Relaxed point defects in CuInMo3O8 (P63mc)

Each is one defect in a periodic cell, named by the atoms that it adds and removes. Nearby atoms may have rearranged, and its site needn't be the most stable one. Unless it was free, the lattice is the bulk crystal's, which may come from another functional.

One interstitial In atom (Cu6In7Mo18O48, charge +2, atomic moments summing to 0.9 μB), loosely relaxed in r2SCAN:
79
Lattice="8.6452 4.9913 0 0 9.9826 0 0 0 10.375" pbc="T T T"
In 2.89 1.673 0.119
In 5.713 6.661 0.052
In 8.622 11.602 0.051
O 7.161 5.783 1.301
O 8.59 13.292 1.306
O 1.403 0.81 1.376
O 2.855 3.321 1.415
O 1.424 5.777 1.359
O 4.274 5.803 1.356
O 5.716 8.327 1.365
O 4.306 10.795 1.408
O 7.165 10.781 1.36
O 5.728 3.308 1.496
O 2.845 8.306 1.503
O 8.617 8.293 1.503
Mo 7.313 4.223 2.507
Mo 4.126 4.274 2.55
Mo 2.846 6.439 2.542
Mo 8.55 6.436 2.473
Mo 1.204 9.178 2.477
Mo 7.003 9.225 2.546
Mo 5.763 11.422 2.543
Mo 1.593 4.261 2.559
Mo 4.482 9.233 2.557
O 5.751 4.885 3.667
O 1.51 7.53 3.671
O 4.232 7.511 3.665
O 7.273 7.526 3.673
O 8.622 9.894 3.666
O 7.106 12.526 3.668
O 4.455 12.551 3.665
O 1.23 2.516 3.753
O 2.796 9.795 3.757
O 8.566 4.946 3.927
O 2.857 5.001 3.972
O 5.756 9.96 3.968
Cu 0.003 6.667 4.737
Cu 5.774 6.651 4.74
In 1.454 0.847 5.07
Cu 3.634 12.014 5.172
In 5.904 3.414 5.297
In 2.981 8.157 5.287
In 8.554 8.486 5.287
O 0.07 1.657 6.493
O 7.33 4.233 6.488
O 1.469 9.217 6.488
O 4.324 4.137 6.593
O 1.454 4.154 6.591
O 2.886 6.582 6.574
O 4.326 9.165 6.594
O 7.142 9.191 6.571
O 5.743 11.656 6.593
O 5.763 6.651 6.7
O 8.64 11.647 6.699
O 2.856 11.626 6.786
Mo 2.87 3.536 7.812
Mo 1.604 5.715 7.767
Mo 4.165 5.697 7.76
Mo 7.384 5.728 7.773
Mo 0.009 8.521 7.77
Mo 5.755 8.514 7.768
Mo 4.498 10.698 7.819
Mo 7.017 10.74 7.76
Mo 1.26 10.706 7.93
O 4.228 2.44 8.929
O 5.772 5.087 8.887
O 1.353 7.415 8.891
O 4.402 7.425 8.878
O 7.101 7.447 8.891
O 8.632 10.08 8.876
O 7.291 12.437 8.886
O 1.527 2.473 8.989
O 2.905 10.068 8.996
O 2.887 5.008 9.191
O 5.786 9.977 9.195
O 8.591 14.939 9.234
Cu 5.776 3.335 9.909
Cu 2.87 8.253 9.922
Cu 8.591 8.338 9.922

O in place of one Cu atom (Cu5In6Mo18O49, charge -1), loosely relaxed in r2SCAN:
78
Lattice="8.6452 4.9913 0 0 9.9826 0 0 0 10.375" pbc="T T T"
In 2.819 1.686 0.107
In 8.629 11.586 0.107
In 5.785 6.673 0.174
O 1.399 0.831 1.419
O 2.862 3.338 1.42
O 1.439 5.804 1.416
O 4.294 5.808 1.397
O 4.314 10.812 1.392
O 7.182 10.784 1.423
O 8.637 13.307 1.394
O 5.76 3.328 1.546
O 7.177 5.789 1.513
O 2.879 8.317 1.545
O 5.719 8.314 1.52
O 8.639 8.318 1.708
Mo 1.593 4.251 2.612
Mo 4.143 4.259 2.594
Mo 2.876 6.453 2.591
Mo 8.639 6.461 2.63
Mo 1.26 9.238 2.592
Mo 7.033 9.246 2.635
Mo 4.464 9.281 2.611
Mo 5.746 11.448 2.59
Mo 7.385 14.203 2.61
O 4.402 2.552 3.734
O 5.753 4.867 3.747
O 1.526 7.53 3.733
O 4.208 7.543 3.748
O 2.851 9.878 3.749
O 7.098 12.508 3.749
O 1.363 2.545 3.767
O 0.001 4.901 3.769
O 7.297 7.543 3.799
O 2.884 4.996 4.013
O 0.008 9.944 4.02
O 5.729 10.014 4.021
Cu 5.752 6.645 4.737
Cu 0.005 6.659 4.778
Cu 2.885 11.647 4.773
In 0.027 3.343 5.318
In 5.753 3.33 5.292
In 2.878 8.308 5.292
O 0.055 1.597 6.495
O 4.318 9.225 6.548
O 7.171 9.235 6.489
O 1.487 4.188 6.591
O 4.34 4.186 6.621
O 2.909 6.659 6.623
O 1.466 9.147 6.602
O 5.771 11.672 6.601
O 7.265 14.106 6.551
O 2.908 1.692 6.725
O 0.033 6.664 6.728
O 5.763 6.662 6.687
Mo 7.4 5.696 7.698
Mo 5.749 8.56 7.696
Mo 1.292 0.754 7.751
Mo 2.891 3.533 7.796
Mo 1.621 5.731 7.797
Mo 4.183 5.746 7.78
Mo 0.032 8.507 7.778
Mo 7.056 10.724 7.751
Mo 4.501 10.75 7.78
O 7.244 7.514 8.551
O 1.604 2.418 8.861
O 0.011 5.176 8.861
O 5.836 5.167 8.922
O 1.369 7.454 8.94
O 4.507 7.467 8.92
O 2.905 10.089 8.909
O 4.258 12.437 8.938
O 7.304 12.448 8.906
O 0.007 0.025 9.151
O 2.905 5.006 9.206
O 5.786 9.979 9.155
O 7.53 7.68 9.962
Cu 2.913 8.342 9.954
Cu 5.797 13.321 9.955

O in place of one Mo atom (Cu6In6Mo17O49, charge +2), loosely relaxed in r2SCAN:
78
Lattice="8.6452 4.9913 0 0 9.9826 0 0 0 10.375" pbc="T T T"
In 5.772 6.683 0.095
In 8.642 11.664 0.063
In 2.971 11.641 0.157
O 5.542 8.393 1.311
O 1.383 5.838 1.384
O 4.305 5.868 1.4
O 7.266 5.855 1.352
O 0.07 8.358 1.387
O 1.509 10.803 1.394
O 7.181 10.974 1.45
O 0.215 3.276 1.47
O 2.959 3.349 1.533
O 5.753 3.388 1.477
O 2.945 8.318 1.585
O 4.412 10.771 1.572
Mo 5.88 11.61 2.411
Mo 0.059 1.483 2.524
Mo 2.825 6.449 2.522
Mo 7.456 14.278 2.537
Mo 1.349 4.313 2.638
Mo 4.175 4.304 2.585
Mo 1.349 9.266 2.581
Mo 4.742 8.976 2.743
O 5.786 4.914 3.595
O 1.292 2.527 3.735
O 4.436 2.692 3.721
O 1.556 7.52 3.718
O 6.538 8.601 3.704
O 2.955 9.788 3.722
O 7.134 12.607 3.711
O 7.218 7.253 3.844
O 4.228 7.424 3.752
O 5.506 10.419 3.789
O 2.875 4.882 3.924
O 0.205 4.957 3.862
O 0.04 10.002 3.959
Cu 2.93 11.651 4.658
Cu 8.611 11.677 4.739
Cu 5.729 6.337 4.898
In 2.836 8.312 5.326
In 8.574 8.307 5.296
In 5.756 13.301 5.302
O 1.428 4.147 6.591
O 4.304 4.159 6.614
O 7.206 4.177 6.594
O 2.868 6.617 6.576
O 8.634 6.647 6.617
O 1.411 9.174 6.594
O 4.327 9.155 6.572
O 7.167 9.161 6.595
O 5.75 11.632 6.591
O 2.87 1.66 6.697
O 8.623 11.659 6.715
O 5.74 6.651 6.766
Mo 1.268 0.741 7.788
Mo 2.853 3.514 7.768
Mo 1.585 5.714 7.764
Mo 4.122 5.72 7.789
Mo 7.37 5.724 7.791
Mo 5.738 8.523 7.781
Mo 4.47 10.71 7.762
Mo 7.015 10.713 7.765
Mo 8.639 13.517 7.771
O 1.555 2.426 8.942
O 5.751 5.109 8.943
O 1.352 7.445 8.904
O 4.396 7.433 8.917
O 7.111 7.453 8.922
O 2.885 10.093 8.934
O 8.622 10.094 8.914
O 4.219 12.416 8.94
O 7.286 12.428 8.914
O 2.842 4.982 9.184
O 8.641 4.989 9.195
O 5.74 9.993 9.179
Cu 5.761 3.331 9.898
Cu 0.002 3.272 9.961
Cu 2.88 8.321 9.981

O in place of one Mo atom (Cu6In6Mo17O49, charge -2, atomic moments summing to 1.9 μB), loosely relaxed in r2SCAN:
78
Lattice="8.6452 4.9913 0 0 9.9826 0 0 0 10.375" pbc="T T T"
In 5.814 6.702 0.111
In 8.63 11.58 0.11
In 2.893 11.636 0.18
O 4.302 5.854 1.306
O 5.414 8.37 1.256
O 6.992 11.082 1.26
O 8.606 13.312 1.305
O 2.936 3.336 1.424
O 1.425 5.781 1.394
O 7.233 5.856 1.392
O 1.461 10.761 1.428
O 5.758 3.366 1.523
O 2.839 8.302 1.528
O 0.198 3.211 1.583
O 4.28 10.841 1.604
Mo 4.196 4.338 2.511
Mo 1.217 9.168 2.513
Mo 1.603 4.261 2.639
Mo 7.374 4.263 2.552
Mo 2.876 6.454 2.553
Mo 8.636 6.461 2.64
Mo 4.618 9.182 2.611
Mo 5.887 11.372 2.608
O 6.474 9.568 3.148
O 4.496 2.769 3.69
O 5.818 4.934 3.711
O 1.517 7.466 3.712
O 2.73 9.695 3.69
O 1.515 2.452 3.78
O 4.277 7.545 3.77
O 7.13 12.487 3.769
O 0.344 4.862 3.908
O 7.489 7.253 3.909
O 2.98 5.035 3.973
O 0.007 9.873 3.975
O 4.817 10.528 4.213
Cu 3.152 11.491 4.272
Cu 0.005 6.577 4.727
Cu 5.833 6.688 4.726
In 0.031 3.31 5.245
In 5.785 3.367 5.278
In 2.857 8.281 5.279
O 0.038 1.658 6.622
O 1.463 4.129 6.622
O 4.327 4.149 6.608
O 2.883 6.612 6.581
O 1.451 9.149 6.609
O 4.313 9.139 6.602
O 7.189 9.159 6.551
O 5.766 11.659 6.602
O 7.242 14.159 6.583
O 5.77 6.648 6.72
O 0.006 6.652 6.72
O 2.895 11.636 6.755
Mo 2.892 3.503 7.793
Mo 1.623 5.701 7.782
Mo 4.157 5.713 7.781
Mo 7.402 5.724 7.782
Mo 0.012 8.515 7.784
Mo 5.774 8.522 7.755
Mo 1.293 10.713 7.794
Mo 4.497 10.712 7.772
Mo 7.031 10.703 7.756
O 1.554 2.428 8.948
O 5.782 5.11 8.919
O 1.349 7.409 8.921
O 4.423 7.428 8.881
O 7.137 7.452 8.908
O 2.906 10.082 8.945
O 8.641 10.056 8.908
O 4.242 12.403 8.942
O 7.304 12.419 8.884
O 2.889 4.983 9.2
O 0.01 9.978 9.202
O 5.775 9.975 9.174
Cu 5.795 13.29 9.945
Cu 2.943 8.287 9.958
Cu 8.634 8.326 10.075

O in place of one Mo atom (Cu6In6Mo17O49, charge +1, atomic moments summing to 1 μB), loosely relaxed in r2SCAN:
78
Lattice="8.6452 4.9913 0 0 9.9826 0 0 0 10.375" pbc="T T T"
In 0.001 6.654 0.091
In 5.765 6.671 0.096
In 2.983 11.609 0.164
O 7.259 5.847 1.343
O 5.553 8.378 1.301
O 1.417 5.816 1.373
O 4.295 5.841 1.368
O 0.054 8.35 1.393
O 1.493 10.787 1.388
O 0.176 3.258 1.496
O 2.901 3.311 1.458
O 5.733 3.36 1.479
O 7.174 10.968 1.453
O 2.955 8.336 1.596
O 4.406 10.753 1.586
Mo 5.893 11.595 2.45
Mo 0.05 1.493 2.52
Mo 4.134 4.293 2.549
Mo 7.431 4.298 2.543
Mo 1.493 4.297 2.62
Mo 2.843 6.441 2.552
Mo 1.332 9.261 2.586
Mo 4.739 8.995 2.715
O 5.794 4.898 3.628
O 1.319 2.507 3.732
O 4.426 2.696 3.714
O 1.541 7.527 3.723
O 6.537 8.614 3.687
O 2.928 9.793 3.732
O 7.14 12.581 3.729
O 0.231 4.913 3.848
O 7.214 7.267 3.823
O 4.238 7.446 3.756
O 5.469 10.412 3.828
O 0.022 0.021 3.961
O 2.903 4.981 3.968
Cu 2.922 11.639 4.658
Cu 8.638 11.63 4.734
Cu 5.724 6.345 4.895
In 5.746 3.343 5.285
In 2.836 8.307 5.312
In 8.586 8.337 5.256
O 1.426 4.15 6.607
O 4.301 4.164 6.617
O 7.207 4.179 6.595
O 2.863 6.627 6.586
O 8.636 6.663 6.602
O 1.413 9.173 6.596
O 4.326 9.16 6.569
O 7.174 9.165 6.594
O 5.752 11.645 6.586
O 2.872 1.669 6.7
O 8.625 11.662 6.72
O 5.739 6.666 6.764
Mo 1.265 0.751 7.78
Mo 2.856 3.523 7.777
Mo 1.586 5.72 7.773
Mo 4.122 5.727 7.79
Mo 7.373 5.737 7.78
Mo 5.74 8.532 7.778
Mo 4.472 10.718 7.757
Mo 7.015 10.722 7.764
Mo 8.638 13.52 7.774
O 1.547 2.431 8.946
O 5.756 5.113 8.928
O 1.347 7.447 8.913
O 4.397 7.442 8.913
O 7.111 7.459 8.922
O 2.882 10.092 8.924
O 8.62 10.09 8.92
O 4.22 12.417 8.932
O 7.294 12.428 8.92
O 2.848 4.99 9.19
O 8.639 5.003 9.188
O 5.74 10.002 9.176
Cu 5.757 3.331 9.898
Cu 0.015 3.278 9.997
Cu 2.879 8.323 9.992

O in place of one Mo atom (Cu6In6Mo17O49, charge -1, atomic moments summing to 1 μB), loosely relaxed in r2SCAN:
78
Lattice="8.6452 4.9913 0 0 9.9826 0 0 0 10.375" pbc="T T T"
In 5.814 6.649 0.066
In 8.579 11.59 0.118
In 2.928 11.608 0.205
O 5.196 8.398 0.979
O 4.285 5.865 1.286
O 8.587 13.321 1.339
O 2.923 3.33 1.433
O 1.387 5.759 1.365
O 7.201 5.888 1.423
O 7.059 11.033 1.437
O 2.72 8.264 1.472
O 1.472 10.765 1.483
O 0.154 3.187 1.56
O 5.746 3.336 1.575
O 4.297 10.787 1.644
Mo 4.15 4.371 2.519
Mo 2.825 6.455 2.504
Mo 4.703 9.071 2.529
Mo 1.238 9.163 2.51
Mo 1.582 4.273 2.637
Mo 7.374 4.29 2.582
Mo 5.865 11.502 2.649
Mo 8.595 6.524 2.664
O 6.359 9.228 3.052
O 4.446 2.869 3.74
O 5.806 4.963 3.698
O 1.51 7.484 3.695
O 4.283 7.526 3.67
O 2.812 9.679 3.68
O 1.521 2.453 3.774
O 7.15 12.574 3.807
O 0.281 4.847 3.878
O 2.933 5.081 3.963
O 7.488 7.233 3.956
O 0.074 9.916 3.973
O 4.972 10.669 4.171
Cu 3.2 11.482 4.168
Cu 0.014 6.576 4.732
Cu 5.836 6.624 4.781
In 0.07 3.319 5.282
In 5.781 3.385 5.311
In 2.874 8.279 5.272
O 0.053 1.658 6.632
O 1.471 4.135 6.649
O 4.321 4.148 6.619
O 2.885 6.611 6.572
O 1.466 9.145 6.618
O 4.334 9.154 6.579
O 7.205 9.169 6.552
O 5.777 11.677 6.623
O 7.258 14.164 6.589
O 0.017 6.656 6.733
O 5.785 6.65 6.737
O 2.902 11.64 6.781
Mo 2.902 3.505 7.813
Mo 1.63 5.718 7.794
Mo 4.162 5.721 7.776
Mo 7.417 5.721 7.784
Mo 0.024 8.514 7.793
Mo 5.784 8.529 7.752
Mo 1.306 10.707 7.803
Mo 4.506 10.715 7.774
Mo 7.04 10.706 7.758
O 4.423 7.429 8.843
O 5.791 5.09 8.912
O 1.343 7.409 8.933
O 7.14 7.448 8.908
O 8.642 10.063 8.923
O 7.299 12.425 8.91
O 1.563 2.424 8.974
O 2.916 10.086 8.958
O 4.245 12.402 8.968
O 2.906 5.001 9.206
O 0.019 9.977 9.211
O 5.787 9.982 9.173
Cu 2.954 8.28 9.919
Cu 0.067 3.293 10.047
Cu 5.777 13.299 9.988

O in place of one Mo atom (Cu6In6Mo17O49, charge -3, atomic moments summing to 1 μB), loosely relaxed in r2SCAN:
78
Lattice="8.6452 4.9913 0 0 9.9826 0 0 0 10.375" pbc="T T T"
In 5.822 6.715 0.125
In 8.617 11.564 0.127
In 2.883 11.643 0.182
O 4.31 5.86 1.293
O 5.464 8.389 1.263
O 6.995 11.03 1.276
O 8.606 13.302 1.296
O 2.941 3.343 1.415
O 1.439 5.784 1.384
O 7.237 5.841 1.384
O 1.456 10.753 1.416
O 5.764 3.363 1.515
O 2.845 8.296 1.511
O 0.206 3.208 1.582
O 4.273 10.84 1.578
Mo 4.205 4.346 2.508
Mo 1.223 9.156 2.507
Mo 1.613 4.27 2.638
Mo 2.893 6.462 2.555
Mo 8.634 6.451 2.638
Mo 4.636 9.206 2.603
Mo 5.866 11.351 2.605
Mo 7.375 14.226 2.557
O 6.457 9.574 3.262
O 4.492 2.775 3.678
O 5.821 4.936 3.705
O 1.52 7.463 3.706
O 2.728 9.696 3.677
O 1.506 2.457 3.785
O 4.276 7.538 3.772
O 7.135 12.495 3.776
O 0.355 4.872 3.892
O 7.485 7.237 3.893
O 2.989 5.037 3.976
O 0.015 9.866 3.974
O 4.785 10.55 4.241
Cu 3.136 11.501 4.287
Cu 0.01 6.575 4.74
Cu 5.838 6.683 4.743
In 8.643 8.32 5.221
In 5.792 3.358 5.261
In 2.871 8.277 5.26
O 0.03 1.665 6.615
O 1.453 4.131 6.616
O 4.33 4.149 6.6
O 2.885 6.618 6.588
O 1.453 9.145 6.601
O 4.311 9.136 6.604
O 7.187 9.16 6.559
O 5.768 11.662 6.605
O 7.236 14.156 6.589
O 0.008 6.649 6.737
O 5.772 6.649 6.737
O 2.895 11.636 6.745
Mo 2.891 3.504 7.782
Mo 1.622 5.7 7.782
Mo 4.16 5.71 7.782
Mo 7.402 5.726 7.782
Mo 0.015 8.514 7.784
Mo 5.769 8.523 7.762
Mo 1.29 10.714 7.782
Mo 4.497 10.712 7.771
Mo 7.029 10.706 7.762
O 1.555 2.428 8.938
O 5.784 5.112 8.92
O 1.344 7.407 8.921
O 4.423 7.427 8.888
O 7.14 7.455 8.911
O 2.901 10.088 8.934
O 8.639 10.054 8.912
O 4.238 12.406 8.934
O 7.303 12.42 8.891
O 2.89 4.977 9.196
O 0.016 9.981 9.198
O 5.769 9.978 9.179
Cu 2.921 8.291 9.942
Cu 5.793 13.294 9.944
Cu 8.626 8.33 10.082

O in place of one In atom (Cu6In5Mo18O49, charge -3), loosely relaxed in r2SCAN:
78
Lattice="8.6452 4.9913 0 0 9.9826 0 0 0 10.375" pbc="T T T"
In 2.868 1.67 0.126
In 0.02 6.635 0.142
In 5.79 6.649 0.141
O 2.918 3.367 1.387
O 1.527 5.809 1.359
O 4.339 5.822 1.423
O 7.258 5.757 1.363
O 0.009 8.306 1.424
O 5.744 8.368 1.37
O 1.423 10.763 1.389
O 4.322 10.815 1.407
O 7.152 10.805 1.37
O 0.011 3.319 1.523
O 2.884 8.309 1.564
O 5.774 13.311 1.564
Mo 0.01 1.493 2.618
Mo 1.594 4.234 2.615
Mo 4.165 4.264 2.607
Mo 2.894 6.446 2.605
Mo 1.27 9.235 2.608
Mo 7.067 9.228 2.613
Mo 4.497 9.253 2.588
Mo 5.763 11.443 2.589
Mo 7.39 14.235 2.605
O 0.026 4.995 3.487
O 7.215 7.465 3.497
O 1.406 2.516 3.586
O 4.41 2.553 3.751
O 5.786 4.885 3.767
O 1.544 7.52 3.766
O 4.249 7.551 3.754
O 2.875 9.878 3.75
O 7.111 12.509 3.754
O 2.884 4.985 4.02
O 0.005 9.982 4.022
O 5.75 9.989 4
Cu 2.712 1.762 4.793
Cu 5.99 6.786 4.809
Cu 8.644 11.374 4.811
In 2.895 8.318 5.295
In 5.771 13.298 5.296
O 7.733 8.88 5.488
O 0.005 1.632 6.641
O 1.475 4.17 6.644
O 4.32 4.174 6.592
O 2.888 6.646 6.601
O 1.427 9.147 6.59
O 4.334 9.163 6.603
O 5.759 11.632 6.606
O 7.215 14.142 6.602
O 5.756 6.675 6.749
O 7.16 9.183 6.669
O 2.89 11.642 6.736
O 8.625 11.643 6.75
Mo 1.253 0.735 7.768
Mo 2.875 3.539 7.771
Mo 1.618 5.702 7.774
Mo 4.157 5.723 7.795
Mo 7.398 5.732 7.773
Mo 0.004 8.513 7.795
Mo 5.745 8.52 7.83
Mo 4.491 10.716 7.807
Mo 7.02 10.734 7.833
O 1.551 2.432 8.942
O 5.74 5.099 8.934
O 1.336 7.454 8.934
O 2.899 10.086 8.932
O 4.242 12.411 8.934
O 0.012 5.113 8.962
O 4.401 7.429 8.953
O 7.106 7.416 8.96
O 7.295 12.442 8.956
O 2.888 4.988 9.201
O 0.006 9.982 9.199
O 5.752 9.988 9.243
Cu 0.003 3.326 9.952
Cu 5.748 3.337 9.988
Cu 2.867 8.327 9.988

O in place of one In atom (Cu6In5Mo18O49, charge -5), loosely relaxed in r2SCAN:
78
Lattice="8.6452 4.9913 0 0 9.9826 0 0 0 10.375" pbc="T T T"
In 2.852 1.663 0.127
In 0.012 6.565 0.22
In 5.858 6.718 0.202
O 1.733 5.835 1.146
O 2.966 3.368 1.333
O 7.306 5.703 1.323
O 4.342 10.796 1.326
O 4.419 5.834 1.406
O 0.033 8.289 1.408
O 1.424 10.778 1.386
O 7.134 10.763 1.417
O 2.911 8.333 1.511
O 5.808 8.35 1.53
O 5.803 13.302 1.542
O 8.62 8.347 1.606
Mo 2.946 6.467 2.545
Mo 1.631 4.284 2.559
Mo 4.199 4.28 2.574
Mo 1.28 9.23 2.591
Mo 4.477 9.304 2.58
Mo 5.721 11.443 2.598
Mo 7.419 14.206 2.602
Mo 8.627 6.49 2.66
Mo 7.11 9.302 2.895
O 0.278 5.445 3.123
O 7.14 7.259 3.49
O 1.395 2.576 3.571
O 4.378 2.584 3.743
O 1.611 7.567 3.73
O 2.86 9.906 3.742
O 5.789 4.861 3.764
O 4.248 7.564 3.771
O 7.089 12.514 3.782
O 2.906 5.022 3.973
O 0.022 9.955 4.031
O 5.565 10.082 4.065
O 7.797 9.206 4.58
Cu 2.711 1.775 4.762
Cu 5.907 6.681 4.831
Cu 8.575 11.015 4.904
In 2.898 8.302 5.279
In 5.774 13.27 5.286
O 1.466 4.162 6.64
O 4.327 4.154 6.586
O 2.894 6.635 6.626
O 8.631 6.603 6.632
O 1.428 9.124 6.587
O 4.344 9.137 6.596
O 5.781 11.597 6.602
O 7.204 14.116 6.623
O 2.881 11.627 6.726
O 5.759 6.65 6.772
O 8.63 11.601 6.766
O 7.257 9.082 6.853
Mo 1.238 0.715 7.76
Mo 2.872 3.526 7.76
Mo 1.625 5.678 7.801
Mo 4.164 5.696 7.818
Mo 7.403 5.709 7.795
Mo 0.007 8.489 7.81
Mo 5.745 8.519 7.826
Mo 4.491 10.7 7.811
Mo 7.009 10.686 7.842
O 1.536 2.421 8.934
O 5.75 5.084 8.941
O 1.338 7.434 8.922
O 2.886 10.078 8.915
O 4.24 12.398 8.918
O 0.019 5.099 8.998
O 4.423 7.386 8.98
O 7.114 7.396 8.988
O 7.323 12.416 8.976
O 2.902 4.942 9.208
O 0.022 9.959 9.211
O 5.719 9.972 9.252
Cu 2.853 8.297 9.938
Cu 0.019 3.309 10.032
Cu 5.762 3.326 9.971

O in place of one In atom (Cu6In5Mo18O49, charge -2, atomic moments summing to 1 μB), loosely relaxed in r2SCAN:
78
Lattice="8.6452 4.9913 0 0 9.9826 0 0 0 10.375" pbc="T T T"
In 5.793 6.641 0.131
In 2.853 11.625 0.122
In 0.02 6.643 0.156
O 1.541 5.799 1.341
O 7.125 10.797 1.35
O 2.932 3.351 1.369
O 4.345 5.821 1.439
O 7.243 5.755 1.392
O -0.001 8.297 1.449
O 5.721 8.352 1.363
O 1.41 10.751 1.408
O 4.302 10.807 1.419
O 0.002 3.292 1.51
O 2.862 8.297 1.571
O 5.776 13.301 1.57
Mo 1.614 4.205 2.58
Mo 4.165 4.246 2.607
Mo 2.882 6.429 2.602
Mo 8.644 6.473 2.633
Mo 1.255 9.227 2.633
Mo 4.477 9.239 2.585
Mo 7.038 9.203 2.586
Mo 5.759 11.429 2.585
Mo 7.384 14.225 2.625
O 0.022 5.012 3.392
O 7.216 7.488 3.542
O 1.398 2.524 3.585
O 4.228 7.535 3.749
O 5.776 4.874 3.767
O 1.525 7.485 3.788
O 2.867 9.868 3.757
O 4.41 12.524 3.75
O 7.101 12.488 3.768
O 2.873 4.958 4.009
O 8.64 4.988 4.044
O 5.737 9.962 3.985
Cu 2.719 1.757 4.772
Cu 5.939 6.764 4.775
Cu 8.598 11.064 4.919
In 2.882 8.308 5.299
In 5.773 13.291 5.302
O 7.854 9.285 5.429
O 4.329 4.179 6.597
O 2.887 6.646 6.608
O 8.64 6.651 6.627
O 1.431 9.16 6.59
O 4.353 9.164 6.585
O 5.77 11.641 6.634
O 7.22 14.141 6.607
O 1.492 4.174 6.67
O 5.765 6.678 6.725
O 7.221 9.277 6.667
O 2.9 11.654 6.727
O 8.636 11.656 6.761
Mo 1.255 0.758 7.752
Mo 2.895 3.542 7.783
Mo 1.635 5.708 7.802
Mo 4.167 5.731 7.792
Mo 7.403 5.742 7.757
Mo 0.015 8.534 7.8
Mo 5.769 8.51 7.795
Mo 4.481 10.71 7.799
Mo 7.022 10.763 7.874
O 1.557 2.434 8.941
O 5.748 5.115 8.934
O 7.111 7.428 8.936
O 1.333 7.464 8.946
O 4.423 7.464 8.927
O 2.896 10.079 8.918
O 4.243 12.399 8.94
O 0.015 5.119 8.975
O 7.295 12.46 8.979
O 0.013 0.029 9.19
O 2.916 4.996 9.214
O 5.74 9.964 9.232
Cu 0.004 3.32 9.939
Cu 5.733 3.35 9.989
Cu 2.882 8.329 9.987

O in place of one In atom (Cu6In5Mo18O49, charge -4, atomic moments summing to 0.9 μB), loosely relaxed in r2SCAN:
78
Lattice="8.6452 4.9913 0 0 9.9826 0 0 0 10.375" pbc="T T T"
In 2.85 1.65 0.12
In 0.006 6.582 0.201
In 5.841 6.706 0.19
O 1.718 5.838 1.182
O 2.953 3.375 1.339
O 7.288 5.722 1.354
O 4.415 5.839 1.432
O 0.025 8.289 1.429
O 1.421 10.784 1.408
O 4.326 10.8 1.352
O 7.095 10.769 1.369
O 2.901 8.332 1.532
O 5.815 8.341 1.546
O 8.631 8.342 1.591
O 5.789 13.311 1.554
Mo 1.639 4.257 2.552
Mo 4.188 4.274 2.591
Mo 2.935 6.467 2.555
Mo 1.27 9.239 2.608
Mo 4.483 9.297 2.581
Mo 5.728 11.445 2.599
Mo 7.407 14.215 2.615
Mo 8.616 6.491 2.661
Mo 7.13 9.324 2.839
O 0.208 5.486 3.042
O 7.181 7.324 3.537
O 1.425 2.59 3.563
O 4.377 2.583 3.743
O 2.861 9.891 3.748
O 5.78 4.874 3.77
O 1.584 7.543 3.76
O 4.241 7.557 3.767
O 7.081 12.524 3.773
O 2.887 5.016 3.979
O 0.01 9.966 4.042
O 5.605 10.061 4.051
O 7.896 9.294 4.609
Cu 2.71 1.773 4.774
Cu 0.061 6.028 4.816
Cu 5.918 6.718 4.83
In 2.904 8.299 5.292
In 5.77 13.27 5.297
O 4.324 4.15 6.595
O 1.472 4.156 6.639
O 2.894 6.626 6.628
O 8.63 6.6 6.639
O 1.424 9.123 6.581
O 4.344 9.133 6.599
O 5.781 11.586 6.595
O 7.206 14.115 6.615
O 2.881 11.62 6.729
O 8.638 11.579 6.714
O 5.755 6.643 6.772
O 7.249 9.065 6.844
Mo 2.87 3.516 7.768
Mo 1.62 5.669 7.797
Mo 4.163 5.693 7.82
Mo 7.401 5.7 7.795
Mo 0.006 8.482 7.798
Mo 5.743 8.514 7.828
Mo 1.237 10.689 7.76
Mo 4.494 10.696 7.812
Mo 7.01 10.674 7.827
O 1.535 2.412 8.938
O 5.747 5.079 8.948
O 1.334 7.429 8.918
O 2.887 10.071 8.917
O 4.24 12.39 8.927
O 0.017 5.099 8.993
O 4.417 7.383 8.987
O 7.11 7.387 8.992
O 7.321 12.411 8.958
O 2.897 4.94 9.212
O 0.018 9.944 9.208
O 5.724 9.969 9.248
Cu 2.851 8.297 9.949
Cu 0.016 3.306 10.012
Cu 5.765 13.303 9.975
